Relaxed structures from a DFT study of Zr on Ta's site in Ta (Im-3m)

They can include metastable forms and reference structures, such as a clean host or a free molecule. Learned potentials proposed many of the starting structures, and made any amorphous part.

A periodic cell (Ta215Zr), relaxed in r2SCAN:
216
Lattice="-9.9163 9.9163 9.9163 9.9163 -9.9163 9.9163 9.9163 9.9163 -9.9163" pbc="T T T"
Ta 8.23 8.23 -8.23
Ta 6.603 6.603 -6.603
Ta 9.916 6.606 -6.606
Ta 6.606 9.916 -6.606
Ta 4.958 4.958 -4.958
Ta 8.266 4.956 -4.956
Ta 11.567 4.956 -4.956
Ta 4.956 8.266 -4.956
Ta 8.262 8.262 -4.954
Ta 4.956 11.567 -4.956
Ta 3.313 3.313 -3.313
Ta 6.612 3.305 -3.305
Ta 9.916 3.303 -3.303
Ta 13.22 3.305 -3.305
Ta 3.305 6.612 -3.305
Ta 6.611 6.611 -3.304
Ta 9.916 6.609 -3.303
Ta 3.303 9.916 -3.303
Ta 6.609 9.916 -3.303
Ta 3.305 13.22 -3.305
Ta 1.686 1.686 -1.686
Ta 4.962 1.654 -1.654
Ta 8.262 1.652 -1.652
Ta 11.571 1.652 -1.652
Ta 14.871 1.654 -1.654
Ta 1.654 4.962 -1.654
Ta 4.961 4.961 -1.651
Ta 8.265 4.958 -1.652
Ta 11.568 4.958 -1.652
Ta 1.652 8.262 -1.652
Ta 4.958 8.265 -1.652
Ta 8.264 8.264 -1.655
Ta 1.652 11.571 -1.652
Ta 4.958 11.568 -1.652
Ta 1.654 14.871 -1.654
Zr 0 0 0
Ta 3.312 0 0
Ta 6.613 0 0
Ta 9.916 0 0
Ta 13.22 0 0
Ta 16.521 0 0
Ta 0 3.312 0
Ta 3.311 3.311 0
Ta 6.614 3.307 0
Ta 9.916 3.305 0
Ta 13.219 3.307 0
Ta 0 6.613 0
Ta 3.307 6.614 0
Ta 6.613 6.613 0
Ta 9.916 6.612 0
Ta 0 9.916 0
Ta 3.305 9.916 0
Ta 6.612 9.916 0
Ta 0 13.22 0
Ta 3.307 13.219 0
Ta 0 16.521 0
Ta 1.686 -1.686 1.686
Ta 4.962 -1.654 1.654
Ta 8.262 -1.652 1.652
Ta 11.571 -1.652 1.652
Ta 14.871 -1.654 1.654
Ta -1.686 1.686 1.686
Ta 1.686 1.686 1.686
Ta 4.962 1.654 1.654
Ta 8.262 1.652 1.652
Ta 11.571 1.652 1.652
Ta 14.871 1.654 1.654
Ta -1.654 4.962 1.654
Ta 1.654 4.962 1.654
Ta 4.961 4.961 1.651
Ta 8.265 4.958 1.652
Ta 11.568 4.958 1.652
Ta -1.652 8.262 1.652
Ta 1.652 8.262 1.652
Ta 4.958 8.265 1.652
Ta 8.264 8.264 1.655
Ta -1.652 11.571 1.652
Ta 1.652 11.571 1.652
Ta 4.958 11.568 1.652
Ta -1.654 14.871 1.654
Ta 1.654 14.871 1.654
Ta 3.313 -3.313 3.313
Ta 6.612 -3.305 3.305
Ta 9.916 -3.303 3.303
Ta 13.22 -3.305 3.305
Ta 0 0 3.312
Ta 3.311 0 3.311
Ta 6.614 0 3.307
Ta 9.916 0 3.305
Ta 13.219 0 3.307
Ta -3.313 3.313 3.313
Ta 0 3.311 3.311
Ta 3.313 3.313 3.313
Ta 6.612 3.305 3.305
Ta 9.916 3.303 3.303
Ta 13.22 3.305 3.305
Ta -3.305 6.612 3.305
Ta 0 6.614 3.307
Ta 3.305 6.612 3.305
Ta 6.611 6.611 3.304
Ta 9.916 6.609 3.303
Ta -3.303 9.916 3.303
Ta 0 9.916 3.305
Ta 3.303 9.916 3.303
Ta 6.609 9.916 3.303
Ta -3.305 13.22 3.305
Ta 0 13.219 3.307
Ta 3.305 13.22 3.305
Ta 4.958 -4.958 4.958
Ta 8.266 -4.956 4.956
Ta 11.567 -4.956 4.956
Ta 1.654 -1.654 4.962
Ta 4.961 -1.651 4.961
Ta 8.265 -1.652 4.958
Ta 11.568 -1.652 4.958
Ta -1.654 1.654 4.962
Ta 1.654 1.654 4.962
Ta 4.961 1.651 4.961
Ta 8.265 1.652 4.958
Ta 11.568 1.652 4.958
Ta -4.958 4.958 4.958
Ta -1.651 4.961 4.961
Ta 1.651 4.961 4.961
Ta 4.958 4.958 4.958
Ta 8.266 4.956 4.956
Ta 11.567 4.956 4.956
Ta -4.956 8.266 4.956
Ta -1.652 8.265 4.958
Ta 1.652 8.265 4.958
Ta 4.956 8.266 4.956
Ta 8.262 8.262 4.954
Ta -4.956 11.567 4.956
Ta -1.652 11.568 4.958
Ta 1.652 11.568 4.958
Ta 4.956 11.567 4.956
Ta 6.603 -6.603 6.603
Ta 9.916 -6.606 6.606
Ta 3.305 -3.305 6.612
Ta 6.611 -3.304 6.611
Ta 9.916 -3.303 6.609
Ta 0 0 6.613
Ta 3.307 0 6.614
Ta 6.613 0 6.613
Ta 9.916 0 6.612
Ta -3.305 3.305 6.612
Ta 0 3.307 6.614
Ta 3.305 3.305 6.612
Ta 6.611 3.304 6.611
Ta 9.916 3.303 6.609
Ta -6.603 6.603 6.603
Ta -3.304 6.611 6.611
Ta 0 6.613 6.613
Ta 3.304 6.611 6.611
Ta 6.603 6.603 6.603
Ta 9.916 6.606 6.606
Ta -6.606 9.916 6.606
Ta -3.303 9.916 6.609
Ta 0 9.916 6.612
Ta 3.303 9.916 6.609
Ta 6.606 9.916 6.606
Ta 8.23 -8.23 8.23
Ta -8.23 8.23 8.23
Ta 8.23 8.23 8.23
Ta 4.956 -4.956 8.266
Ta 8.262 -4.954 8.262
Ta 1.652 -1.652 8.262
Ta 4.958 -1.652 8.265
Ta 8.264 -1.655 8.264
Ta -1.652 1.652 8.262
Ta 1.652 1.652 8.262
Ta 4.958 1.652 8.265
Ta 8.264 1.655 8.264
Ta -4.956 4.956 8.266
Ta -1.652 4.958 8.265
Ta 1.652 4.958 8.265
Ta 4.956 4.956 8.266
Ta 8.262 4.954 8.262
Ta -4.954 8.262 8.262
Ta -1.655 8.264 8.264
Ta 1.655 8.264 8.264
Ta 4.954 8.262 8.262
Ta 6.606 -6.606 9.916
Ta 3.303 -3.303 9.916
Ta 6.609 -3.303 9.916
Ta 0 0 9.916
Ta 3.305 0 9.916
Ta 6.612 0 9.916
Ta -3.303 3.303 9.916
Ta 0 3.305 9.916
Ta 3.303 3.303 9.916
Ta 6.609 3.303 9.916
Ta -6.606 6.606 9.916
Ta -3.303 6.609 9.916
Ta 0 6.612 9.916
Ta 3.303 6.609 9.916
Ta 6.606 6.606 9.916
Ta 4.956 -4.956 11.567
Ta 1.652 -1.652 11.571
Ta 4.958 -1.652 11.568
Ta -1.652 1.652 11.571
Ta 1.652 1.652 11.571
Ta 4.958 1.652 11.568
Ta -4.956 4.956 11.567
Ta -1.652 4.958 11.568
Ta 1.652 4.958 11.568
Ta 4.956 4.956 11.567
Ta 3.305 -3.305 13.22
Ta 0 0 13.22
Ta 3.307 0 13.219
Ta -3.305 3.305 13.22
Ta 0 3.307 13.219
Ta 3.305 3.305 13.22
Ta 1.654 -1.654 14.871
Ta -1.654 1.654 14.871
Ta 1.654 1.654 14.871
Ta 0 0 16.521
